Relaxed point defects in AlGeTe3 (R-3)

Each is one defect in a periodic cell, named by the atoms that it adds and removes. Nearby atoms may have rearranged, and its site needn't be the most stable one. Unless it was free, the lattice is the bulk crystal's, which may come from another functional.

Te in place of one Ge atom (Al10Ge9Te31, charge +2), relaxed in r2SCAN+rVV10:
50
Lattice="0 -8.0063 -7.0866 10.4004 -6.0047 0 -3.4668 -10.0078 7.0866" pbc="T T T"
Te 5.961 -13.972 -5.352
Te 2.233 -11.843 -5.371
Te 0.097 -7.996 -5.396
Te 8.664 -11.558 -5.269
Te 2.96 -8.112 -5.348
Te 5.965 -10.194 -5.157
Te 7.853 -17.996 -1.807
Te 4.7 -15.811 -1.794
Te 1.287 -14.169 -1.826
Te 8.206 -14.164 -1.8
Te 4.398 -12.001 -1.798
Te 1.235 -9.829 -1.787
Te 8.176 -9.829 -1.75
Te 4.782 -8.195 -1.8
Te 0.925 -6.029 -1.838
Te -2.263 -15.822 -1.65
Ge 3.471 -18.018 -1.223
Ge -0.029 -12.019 -1.21
Ge 6.915 -12.006 -1.195
Ge 3.446 -6.052 -1.246
Al 0.063 -15.968 -0.066
Al 0.032 -4.08 -0.056
Al 6.87 -19.886 0.019
Al 6.94 -15.97 -0.043
Al 3.469 -13.97 -0.028
Al 3.447 -10.035 -0.02
Al -0.01 -8.014 -0.022
Al 6.88 -8.03 0.04
Ge 3.456 -6.043 1.145
Ge 3.546 -17.936 1.178
Ge -0.029 -11.999 1.189
Ge 6.918 -11.991 1.2
Te 2.193 -8.204 1.742
Te 6.05 -17.894 1.772
Te 2.207 -15.809 1.789
Te -1.284 -14.223 1.751
Te 5.672 -14.177 1.758
Te 2.501 -12.023 1.762
Te -1.299 -9.815 1.783
Te 5.617 -9.837 1.812
Te 9.112 -8.423 1.808
Te -0.951 -6.008 1.795
Te 1.222 -13.856 5.218
Te 4.748 -12.18 5.256
Te -2.261 -12.146 5.327
Te 0.963 -10.016 5.262
Te 4.494 -16.116 5.369
Ge 6.961 -15.995 6.11
Al 3.402 -14.116 6.862
Al -0.038 -12.095 6.915

Te in place of one Ge atom (Al10Ge9Te31, charge -2), relaxed in r2SCAN+rVV10:
50
Lattice="0 -8.0063 -7.0866 10.4004 -6.0047 0 -3.4668 -10.0078 7.0866" pbc="T T T"
Al 7.002 -12.015 -7.048
Te 9.106 -11.703 -5.372
Te 5.713 -10.201 -5.396
Te 5.993 -14.024 -5.326
Te 1.993 -11.495 -5.271
Te 0.354 -8.636 -5.074
Te 4.728 -15.832 -1.879
Te 1.29 -14.129 -1.894
Te 4.423 -12.009 -1.857
Te 8.116 -9.819 -1.92
Te 7.832 -18.097 -1.808
Te 8.211 -14.196 -1.83
Te 1.211 -9.819 -1.771
Te 4.653 -8.096 -1.799
Te 0.946 -5.99 -1.765
Ge 3.477 -18.029 -1.282
Ge -0.054 -12.017 -1.223
Ge 6.952 -11.995 -1.241
Ge 3.425 -5.946 -0.957
Al 6.917 -16.014 -0.085
Al 0.07 -15.889 -0.146
Al 3.528 -13.974 -0.1
Al 3.446 -10.028 -0.092
Al 6.76 -7.996 -0.08
Al -0.075 -4.005 -0.05
Al 0.064 -19.919 -0.043
Al -0.016 -8.003 -0.025
Al 6.881 -20.031 0.059
Ge 3.489 -18.003 1.115
Ge -0.022 -12.011 1.172
Ge 6.957 -11.996 1.158
Ge 3.371 -5.847 1.467
Te -0.425 -17.788 1.64
Te 8.701 -8.576 1.642
Te 6.001 -17.928 1.717
Te 2.335 -15.729 1.675
Te -1.23 -14.198 1.743
Te 5.697 -14.172 1.696
Te 2.502 -12.003 1.714
Te 5.498 -9.916 1.737
Te -1.3 -9.833 1.729
Te 2.23 -8.222 1.718
Te -0.918 -6.089 1.747
Te 4.76 -12.195 5.224
Te 0.981 -9.982 5.159
Te 1.271 -13.855 5.351
Te -2.205 -12.135 5.388
Te 4.548 -16.041 5.471
Te -2.289 -7.952 5.467
Ge 6.974 -16.1 6.474

Te in place of one Ge atom (Al10Ge9Te31, charge -4), relaxed in r2SCAN+rVV10:
50
Lattice="0 -8.0063 -7.0866 10.4004 -6.0047 0 -3.4668 -10.0078 7.0866" pbc="T T T"
Te 9.078 -11.916 -5.523
Te 6.009 -14.034 -5.369
Te 5.783 -10.269 -5.428
Te 1.921 -11.326 -5.166
Te 0.648 -8.557 -4.875
Te 8.141 -9.826 -1.955
Te 4.779 -15.849 -1.862
Te 1.303 -14.129 -1.852
Te 7.875 -18.096 -1.778
Te 8.264 -14.226 -1.768
Te 4.448 -12.001 -1.82
Te 1.272 -9.869 -1.608
Te 4.538 -8.104 -1.642
Te 0.951 -5.971 -1.62
Ge 3.497 -18.053 -1.3
Ge 6.992 -12.004 -1.24
Ge -0.036 -12.043 -1.118
Ge 3.379 -5.94 -0.66
Al 6.811 -7.87 -0.255
Al 6.96 -16.054 -0.053
Al 0.026 -15.927 -0.145
Al 3.564 -13.982 -0.112
Al 6.92 -20.144 -0.012
Al 0.007 -19.9 0.005
Al -0.062 -3.865 -0.038
Al 3.449 -10.045 0.073
Al 0.025 -7.982 0.092
Ge 3.515 -18.047 1.102
Ge 6.978 -11.989 1.163
Ge -0.027 -12.052 1.273
Te 8.726 -8.321 1.524
Te 2.339 -15.749 1.603
Te 6.031 -18.036 1.69
Te 5.732 -14.189 1.699
Te -0.214 -17.762 1.81
Te -1.254 -14.237 1.807
Te 2.512 -12.061 1.799
Te 5.549 -9.94 1.806
Te -1.292 -9.84 1.798
Te 2.229 -8.255 1.846
Te -0.919 -5.985 1.791
Ge 3.345 -5.821 1.804
Te 4.231 -16.032 5.083
Te 4.776 -12.214 5.178
Te 0.982 -10.005 5.188
Te 1.109 -13.854 5.422
Te -2.254 -7.983 5.442
Te -2.248 -12.026 5.452
Ge 6.63 -16.016 6.684
Al 3.449 -14.116 6.916

Te in place of one Ge atom (Al10Ge9Te31, charge +1, atomic moments summing to 0.6 μB), relaxed in r2SCAN+rVV10:
50
Lattice="0 -8.0063 -7.0866 10.4004 -6.0047 0 -3.4668 -10.0078 7.0866" pbc="T T T"
Te 2.188 -11.839 -5.351
Te 5.971 -13.968 -5.339
Te 8.885 -11.555 -5.32
Te 5.718 -10.163 -5.317
Te 2.91 -8.038 -5.332
Te 0.04 -7.981 -5.212
Te 7.864 -18.025 -1.802
Te 4.715 -15.825 -1.808
Te 1.291 -14.177 -1.834
Te 8.208 -14.176 -1.807
Te 4.407 -12.015 -1.811
Te 1.24 -9.827 -1.8
Te 8.164 -9.818 -1.807
Te 4.776 -8.179 -1.808
Te 0.927 -6.02 -1.82
Te -2.242 -15.878 -1.629
Ge 3.471 -18.026 -1.261
Ge -0.013 -12.025 -1.22
Ge 6.928 -12 -1.222
Ge 3.452 -6.028 -1.236
Al 3.458 -10.031 -0.052
Al 6.929 -19.937 0.001
Al 0.075 -15.981 -0.046
Al 6.932 -16.005 -0.047
Al 3.488 -13.983 -0.036
Al -0.011 -8.028 -0.027
Al 6.872 -8.01 0.013
Al 0.001 -4.059 -0.047
Ge 3.497 -17.976 1.138
Ge -0.004 -12.004 1.176
Ge 6.926 -12.006 1.174
Ge 3.456 -6.01 1.156
Te 5.685 -14.191 1.742
Te 2.52 -12.005 1.742
Te 2.214 -8.202 1.728
Te 6.008 -17.938 1.758
Te 2.249 -15.79 1.752
Te -1.251 -14.203 1.757
Te 5.602 -9.857 1.776
Te -1.298 -9.834 1.762
Te 8.98 -8.488 1.763
Te -0.944 -6.048 1.766
Te 1.233 -13.845 5.241
Te 4.758 -12.184 5.244
Te 0.956 -10.011 5.245
Te 4.506 -16.059 5.426
Te -2.248 -12.121 5.412
Ge 6.949 -16.005 6.266
Al 3.413 -14.035 6.965
Al 0.021 -12.056 6.997

Te in place of one Ge atom (Al10Ge9Te31, charge -1, atomic moments summing to 0.6 μB), loosely relaxed in r2SCAN+rVV10:
50
Lattice="0 -8.0063 -7.0866 10.4004 -6.0047 0 -3.4668 -10.0078 7.0866" pbc="T T T"
Te 5.696 -10.195 -5.386
Te 2.976 -7.858 -5.405
Te 5.968 -13.987 -5.314
Te 2.138 -11.771 -5.313
Te 9.006 -11.578 -5.33
Te 0.184 -8.32 -5.046
Te 4.72 -15.839 -1.852
Te 1.293 -14.155 -1.867
Te 8.137 -9.817 -1.858
Te 7.853 -18.075 -1.803
Te 8.201 -14.183 -1.829
Te 4.413 -12.017 -1.84
Te 1.24 -9.831 -1.79
Te 4.721 -8.149 -1.817
Te 0.922 -6 -1.804
Te -2.275 -15.942 -1.614
Ge 3.469 -18.032 -1.258
Ge -0.029 -12.023 -1.222
Ge 6.933 -11.995 -1.224
Ge 3.442 -5.976 -1.193
Al 6.921 -16.009 -0.076
Al 0.08 -15.934 -0.105
Al 3.52 -13.983 -0.077
Al 3.445 -10.029 -0.072
Al 3.502 -22.004 -0.011
Al 0.043 -19.97 -0.034
Al 6.907 -20.005 0.024
Al -0.024 -8.019 -0.042
Al 6.811 -8.011 -0.031
Al -0.057 -4.021 -0.021
Ge 3.493 -17.999 1.14
Ge -0.014 -12.015 1.172
Ge 6.938 -11.997 1.173
Ge 3.438 -5.947 1.206
Te 6.016 -17.934 1.724
Te 2.315 -15.746 1.704
Te -1.237 -14.198 1.75
Te 5.693 -14.18 1.717
Te 2.507 -11.995 1.723
Te 5.528 -9.885 1.745
Te -1.297 -9.834 1.73
Te 8.792 -8.529 1.714
Te 2.207 -8.176 1.726
Te -0.927 -6.072 1.732
Te 4.763 -12.181 5.222
Te 0.967 -10.001 5.192
Te 1.272 -13.831 5.297
Te -2.229 -12.128 5.446
Te 4.53 -16.041 5.485
Ge 6.958 -16.065 6.451

Te in place of one Ge atom (Al10Ge9Te31, charge -3, atomic moments summing to 0.6 μB), relaxed in r2SCAN+rVV10:
50
Lattice="0 -8.0063 -7.0866 10.4004 -6.0047 0 -3.4668 -10.0078 7.0866" pbc="T T T"
Te 9.137 -11.83 -5.512
Te 5.728 -10.232 -5.402
Te 6.027 -14.032 -5.327
Te 1.941 -11.383 -5.181
Te 0.42 -8.686 -4.933
Te 1.321 -14.119 -1.862
Te 8.125 -9.837 -1.907
Te 7.856 -18.059 -1.785
Te 4.756 -15.839 -1.845
Te 8.242 -14.203 -1.766
Te 4.452 -12.01 -1.805
Te 1.266 -9.837 -1.664
Te 4.601 -8.089 -1.688
Te 0.963 -5.977 -1.648
Ge 3.477 -18.038 -1.281
Ge -0.034 -12.02 -1.17
Ge 6.979 -12.004 -1.181
Ge 3.408 -5.946 -0.726
Al 0.031 -15.902 -0.175
Al 3.546 -13.983 -0.075
Al 6.798 -7.947 -0.117
Al 6.92 -20.065 -0.026
Al 0.004 -19.904 -0.018
Al 6.947 -16.027 -0.038
Al 3.463 -10.044 0.007
Al -0.06 -3.932 -0.022
Al 0.017 -8.004 0.059
Ge 3.496 -18.034 1.117
Ge -0.018 -12.036 1.222
Ge 6.979 -12.013 1.22
Te 6.014 -17.997 1.704
Te -0.395 -17.774 1.688
Te 2.322 -15.759 1.654
Te 5.702 -14.198 1.73
Te 8.688 -8.557 1.662
Ge 3.369 -5.83 1.728
Te -1.244 -14.22 1.753
Te 2.508 -12.046 1.775
Te -1.283 -9.851 1.788
Te 5.529 -9.932 1.794
Te 2.253 -8.255 1.802
Te -0.895 -6.069 1.796
Te 4.754 -12.195 5.196
Te 0.974 -9.994 5.174
Te 4.418 -16.057 5.314
Te -2.231 -7.885 5.348
Te 1.171 -13.86 5.41
Te -2.269 -12.04 5.455
Ge 6.824 -15.898 6.586
Al 3.475 -14.063 7.025

One interstitial Ge atom (Al20Ge21Te60, charge +2), relaxed in r2SCAN+rVV10:
101
Lattice="-6.9336 12.0094 0 3.4668 -2.0016 14.1732 10.4004 10.0078 -7.0866" pbc="T T T"
Ge 10.414 10.026 -5.891
Ge 6.946 16.007 -5.89
Te 9.122 12.19 -5.317
Te 5.688 13.821 -5.32
Te 5.684 18.186 -5.307
Te 2.288 19.822 -5.276
Te 0.94 5.995 -1.779
Te 4.712 8.183 -1.784
Te 1.273 9.826 -1.773
Te 8.241 9.875 -1.827
Te 4.437 11.95 -1.831
Te -2.52 12 -1.773
Te 1.28 14.18 -1.798
Te 8.187 14.221 -1.78
Te -2.231 15.817 -1.796
Te 4.741 15.833 -1.77
Te 0.948 18.038 -1.801
Te 4.72 20.204 -1.77
Ge 3.46 5.998 -1.201
Ge 0.003 12.008 -1.203
Ge 6.949 12.029 -1.214
Ge 3.469 18.013 -1.204
Al 7.006 8.098 -0.101
Al 3.518 13.906 -0.096
Al -3.581 14.018 -0.091
Al 0.002 16.009 -0.122
Al -0.034 4.005 0.002
Al -0.006 8.002 -0.011
Al -3.459 10 0.01
Al 3.476 9.987 -0.008
Al 10.412 10.025 -0.003
Al 6.941 16.013 0.013
Ge 3.411 5.984 1.193
Ge 0.054 11.961 1.191
Ge 6.947 12.003 1.179
Ge 3.48 18.065 1.191
Te 5.96 6.035 1.697
Te 5.71 9.797 1.732
Te -1.257 14.147 1.691
Te 5.649 14.172 1.741
Te 2.253 15.834 1.694
Te 2.204 3.784 1.766
Te -0.933 6.012 1.77
Te 2.197 8.185 1.77
Te 9.119 8.207 1.761
Te -1.241 9.814 1.783
Te -4.394 12.036 1.751
Te 2.568 12.01 1.763
Te 9.465 12.019 1.761
Te 5.985 18.018 1.789
Ge 6.933 4.005 3.545
Te 0.952 2 5.299
Te 1.288 5.847 5.347
Te -2.528 8 5.327
Te 4.37 8.009 5.326
Te 11.33 7.981 5.336
Te 8.178 10.204 5.305
Te -2.182 11.81 5.326
Te 4.741 11.833 5.317
Te 7.872 14.007 5.317
Te 4.733 16.234 5.322
Te 4.685 4.184 5.393
Te 8.194 5.87 5.396
Te 1.23 10.224 5.356
Te 0.977 13.983 5.394
Ge 3.457 1.952 5.896
Ge -0.009 8.018 5.908
Ge 6.884 8.057 5.897
Ge 3.527 14.034 5.895
Al -0.004 4.006 7.075
Al -3.475 9.993 7.091
Al 3.462 10.032 7.098
Al 10.397 10.019 7.077
Al 6.945 12.017 7.097
Al 6.971 16.013 7.084
Al 6.936 4.01 7.213
Al 10.52 6 7.179
Al 3.418 6.115 7.185
Al -0.069 11.922 7.189
Ge 3.468 2.007 8.291
Ge -0.013 7.992 8.3
Ge 6.935 8.009 8.291
Ge 3.477 14.02 8.29
Te 2.218 -0.185 8.858
Te 5.988 1.981 8.89
Te 2.195 4.186 8.859
Te 9.169 4.203 8.886
Te -1.25 5.799 8.867
Te 5.656 5.839 8.887
Te 9.458 8.019 8.86
Te 2.499 8.068 8.919
Te -1.306 10.144 8.915
Te 5.668 10.192 8.86
Te 2.226 11.835 8.872
Te 5.998 14.024 8.866
Te 4.649 0.196 12.364
Te 1.254 1.833 12.393
Te 1.251 6.198 12.407
Te -2.184 7.827 12.403
Ge -0.007 4.012 12.977
Ge -3.477 9.991 12.977

Ge in place of one Al atom (Al19Ge21Te60, charge +1), relaxed in r2SCAN+rVV10:
100
Lattice="-6.9336 12.0094 0 3.4668 -2.0016 14.1732 10.4004 10.0078 -7.0866" pbc="T T T"
Ge 10.4 10.004 -5.889
Ge 6.935 16.005 -5.888
Te 9.136 12.185 -5.322
Te 5.681 13.82 -5.32
Te 5.665 18.186 -5.326
Te 2.213 19.826 -5.323
Te 0.944 6.001 -1.771
Te 4.71 8.2 -1.771
Te 1.268 9.838 -1.772
Te 8.17 9.828 -1.782
Te -2.528 12.005 -1.767
Te 4.411 11.999 -1.772
Te 1.243 14.198 -1.771
Te 8.186 14.208 -1.778
Te -2.202 15.835 -1.77
Te 4.735 15.838 -1.766
Te 0.931 18.006 -1.772
Te 4.73 20.18 -1.787
Ge 3.465 6.002 -1.196
Ge -0.007 12.011 -1.194
Ge 6.929 12.025 -1.204
Ge 3.452 18.009 -1.204
Al -0.001 4.007 0.006
Al -0.002 8.004 -0.012
Al 6.903 7.987 -0.008
Al -3.467 10.009 0.006
Al 3.454 10.011 0.01
Ge 10.399 10.009 -0.004
Al -3.465 14.007 -0.007
Al 3.455 14.004 -0.012
Al -0.01 16.004 0.003
Al 6.932 16.014 0.004
Ge 3.467 6.008 1.2
Ge 0.001 12.005 1.198
Ge 6.923 12.001 1.194
Ge 3.478 18.007 1.195
Te 2.222 3.816 1.764
Te -0.943 6.01 1.766
Te 5.994 6.005 1.774
Te 2.195 8.185 1.766
Te 9.117 8.159 1.773
Te -1.248 9.817 1.763
Te 5.679 9.814 1.768
Te -4.412 12.01 1.77
Te 2.524 12.019 1.772
Te 9.45 12.041 1.767
Te -1.266 14.185 1.769
Te 5.664 14.186 1.757
Te 2.216 15.829 1.761
Te 6 18.022 1.768
Te 0.955 2.018 5.296
Te 4.711 4.193 5.319
Te 1.273 5.83 5.315
Te 8.202 5.834 5.312
Te -2.527 7.996 5.307
Te 4.41 8.001 5.316
Te 11.345 8.002 5.321
Te 1.251 10.195 5.317
Te 8.181 10.196 5.319
Te -2.189 11.83 5.316
Te 4.735 11.833 5.318
Te 0.944 14.006 5.311
Te 7.877 14.002 5.317
Te 4.715 16.199 5.315
Ge 3.479 1.999 5.883
Ge -0.001 8.011 5.885
Ge 6.932 8.011 5.893
Ge 3.466 14.012 5.888
Al 0.005 4.031 7.07
Al 6.941 4.003 7.072
Al 3.476 6.016 7.097
Al 10.399 6.004 7.09
Al -3.437 9.995 7.069
Al 3.471 10.008 7.078
Al 10.399 10.006 7.079
Al 0.015 12.014 7.088
Al 6.932 12.013 7.093
Al 6.932 16.009 7.076
Ge 3.466 2.012 8.282
Ge 0.005 7.999 8.285
Ge 6.934 8.006 8.285
Ge 3.471 14.008 8.28
Te 5.988 2.006 8.845
Te 9.131 4.173 8.85
Te 2.248 -0.198 8.859
Te 2.197 4.187 8.853
Te -1.252 5.808 8.854
Te 5.69 5.813 8.852
Te 2.525 8.015 8.856
Te 9.459 8.008 8.851
Te -1.266 10.184 8.85
Te 5.668 10.186 8.854
Te 2.221 11.82 8.855
Te 5.992 14.016 8.853
Te 4.715 0.191 12.41
Te 1.265 1.829 12.411
Te 1.247 6.196 12.405
Te -2.201 7.831 12.411
Ge -0.002 4.009 12.98
Ge -3.467 10.01 12.979

Te in place of one Al atom (Al19Ge20Te61, charge +1), relaxed in r2SCAN+rVV10:
100
Lattice="-6.9336 12.0094 0 3.4668 -2.0016 14.1732 10.4004 10.0078 -7.0866" pbc="T T T"
Ge 10.402 10.006 -5.893
Ge 6.941 16.006 -5.888
Te 9.129 12.183 -5.325
Te 5.687 13.821 -5.321
Te 5.675 18.188 -5.331
Te 2.223 19.824 -5.324
Te 8.045 9.791 -1.896
Te 4.844 20.089 -1.873
Te 0.927 5.997 -1.775
Te 4.689 8.178 -1.786
Te 1.268 9.841 -1.779
Te -2.524 12.004 -1.77
Te 4.406 12.008 -1.776
Te 1.245 14.198 -1.777
Te 8.188 14.212 -1.781
Te -2.199 15.837 -1.777
Te 4.741 15.832 -1.762
Te 0.942 18.005 -1.795
Ge 3.445 5.99 -1.202
Ge -0.004 12.012 -1.196
Ge 6.927 12.034 -1.204
Ge 3.456 17.997 -1.2
Al -0.007 4.006 0.004
Al -0.001 8.01 -0.015
Al 6.876 7.967 -0.034
Al -3.461 10.01 0.003
Al 3.456 10.009 -0.004
Te 10.405 10.001 0.006
Al -3.456 14.006 -0.015
Al 3.455 14.001 -0.016
Al -0.006 16.003 -0.001
Al 6.937 16.015 0.013
Ge 3.448 5.999 1.19
Ge 0.005 12.006 1.196
Ge 6.916 12.005 1.19
Ge 3.478 17.991 1.194
Te 2.217 3.805 1.755
Te -0.936 6.012 1.765
Te 5.968 5.992 1.763
Te 2.2 8.185 1.76
Te -1.248 9.821 1.763
Te 5.687 9.808 1.761
Te -4.407 12.017 1.765
Te 2.529 12.012 1.765
Te -1.263 14.185 1.77
Te 5.651 14.185 1.755
Te 2.218 15.813 1.757
Te 5.995 18.024 1.783
Te 9.001 8.052 1.863
Te 9.413 12.191 1.871
Te 0.984 2.158 5.2
Te 4.728 4.195 5.325
Te 8.202 5.831 5.312
Te 1.291 5.855 5.318
Te -2.492 7.987 5.318
Te 4.415 8.002 5.309
Te 11.344 8 5.321
Te 1.257 10.216 5.317
Te 8.182 10.195 5.318
Te -2.195 11.832 5.317
Te 4.742 11.834 5.317
Te 0.945 14.013 5.319
Te 7.878 14.001 5.318
Te 4.715 16.198 5.317
Ge 3.485 2.005 5.892
Ge 0.028 8.029 5.896
Ge 6.933 8.009 5.889
Ge 3.469 14.011 5.89
Al 6.948 4.007 7.08
Al 0.005 4.069 7.078
Al 3.487 6.017 7.097
Al 10.402 5.997 7.09
Al -3.404 9.978 7.089
Al 3.478 10.013 7.078
Al 10.397 10.01 7.076
Al 0.019 12.023 7.1
Al 6.935 12.012 7.095
Al 6.935 16.009 7.074
Ge 3.476 2.023 8.286
Ge 0.034 8.021 8.284
Ge 6.936 8.008 8.282
Ge 3.478 14.01 8.281
Te 9.461 8.007 8.844
Te 5.998 2.02 8.854
Te 2.194 4.19 8.866
Te 9.139 4.177 8.853
Te 5.698 5.815 8.854
Te -1.241 5.85 8.861
Te 2.548 8.013 8.857
Te -1.234 10.188 8.866
Te 5.673 10.186 8.854
Te 2.228 11.826 8.86
Te 6 14.019 8.851
Te 2.386 -0.232 8.979
Te 4.711 0.192 12.403
Te 1.262 1.826 12.411
Te 1.249 6.195 12.401
Te -2.197 7.83 12.409
Ge 0 4.009 12.981
Ge -3.466 10.008 12.976
